Relaxed point defects in Cu2SiSeTe2 (Cmc21)

Each is one defect in a periodic cell, named by the atoms that it adds and removes. Nearby atoms may have rearranged, and its site needn't be the most stable one. Unless it was free, the lattice is the bulk crystal's, which may come from another functional.

One interstitial H atom (Cu16HSe8Si8Te16, charge +1), relaxed in r2SCAN+rVV10:
49
Lattice="0 -6.9839 6.666 0 -6.9839 -6.666 12.2666 0 0" pbc="T T T"
Se 12.264 -9.325 -4.238
Te 8.156 -9.237 -4.178
Se 6.111 -5.856 -4.237
Te 2.036 -5.769 -4.161
Te 4.096 -9.271 -4.137
Te 10.24 -5.76 -4.144
Cu 1.92 -8.187 -3.364
Cu 10.342 -8.186 -3.351
Si 6.119 -8.05 -3.381
Si 0.013 -4.576 -3.358
Cu 8.048 -4.764 -3.326
Cu 4.207 -4.69 -3.336
Se 0 -11.58 -0.91
Se 6.113 -8.089 -0.928
Se 0.004 -4.603 -0.903
Se 6.117 -1.101 -0.891
Te 4.095 -11.662 -0.795
Te 8.165 -11.696 -0.831
Te 2.031 -8.17 -0.836
Te 10.233 -8.172 -0.811
Te 4.095 -4.678 -0.81
Te 8.168 -4.707 -0.81
Te 2.029 -1.198 -0.816
Te 10.236 -1.195 -0.77
Si 0.008 -9.387 -0.073
Cu 8.055 -9.253 -0.101
Si 6.117 -5.901 -0.061
Si 6.122 -12.873 -0.027
Cu 1.907 -12.741 -0.02
Cu 10.361 -12.727 -0.001
Cu 4.21 -9.237 -0.001
Cu 1.913 -5.752 -0.01
Cu 10.363 -5.757 -0.016
Si 0.014 -2.424 -0.026
Cu 4.214 -2.26 0.005
Cu 8.026 -2.282 -0.049
Se 0.04 -9.4 2.374
Te 7.89 -9.368 2.419
Se 6.136 -5.83 2.414
Te 4.029 -9.246 2.53
Te 2.035 -5.738 2.513
Te 10.243 -5.69 2.505
H 9.218 -8.41 3.089
Cu 1.84 -8.143 3.33
Si 5.982 -7.964 3.346
Cu 4.23 -4.705 3.345
Cu 8.036 -4.666 3.309
Si 0.025 -4.514 3.306
Cu 10.82 -7.938 3.476

One interstitial H atom (Cu16HSe8Si8Te16, charge -1), loosely relaxed in r2SCAN+rVV10:
49
Lattice="0 -6.9839 6.666 0 -6.9839 -6.666 12.2666 0 0" pbc="T T T"
H 12.263 -7.297 -5.538
Se 6.13 -5.902 -4.278
Te 4.098 -9.308 -4.181
Te 8.175 -9.303 -4.189
Te 2.057 -5.812 -4.209
Te 10.21 -5.82 -4.2
Se 0.005 -9.422 -4.068
Si 6.135 -8.096 -3.42
Cu 4.223 -4.756 -3.351
Cu 8.042 -4.757 -3.362
Cu 1.942 -8.21 -3.322
Cu 10.334 -8.215 -3.321
Si -0.001 -4.695 -3.306
Se 6.134 -8.104 -0.953
Se 0.004 -4.477 -1.027
Te 4.138 -11.659 -0.869
Te 8.125 -11.658 -0.882
Se 12.264 -11.685 -0.912
Te 2.105 -1.227 -0.935
Te 10.167 -1.218 -0.937
Se 6.139 -1.141 -0.945
Te 2.028 -8.229 -0.799
Te 10.241 -8.227 -0.795
Te 4.067 -4.755 -0.827
Te 8.204 -4.756 -0.835
Si 6.134 -12.912 -0.083
Cu 2 -12.773 -0.091
Cu 10.254 -12.777 -0.086
Si 0 -9.479 -0.052
Si 6.136 -5.919 -0.096
Cu 1.779 -5.769 -0.11
Cu 10.501 -5.772 -0.109
Cu 8.038 -2.322 -0.051
Cu 4.246 -9.257 -0.033
Cu 8.024 -9.257 -0.035
Cu 4.244 -2.325 -0.048
Si 0.001 -1.585 0.344
Se 0.001 -9.484 2.375
Se 6.132 -5.911 2.373
Te 2.021 -5.812 2.43
Te 10.248 -5.81 2.433
Te 4.111 -9.316 2.493
Te 8.163 -9.309 2.488
Cu 1.877 -8.25 3.211
Cu 10.398 -8.246 3.209
Si 6.136 -8.093 3.255
Cu 4.214 -4.763 3.263
Cu 8.055 -4.763 3.25
Si 0.003 -4.654 3.308
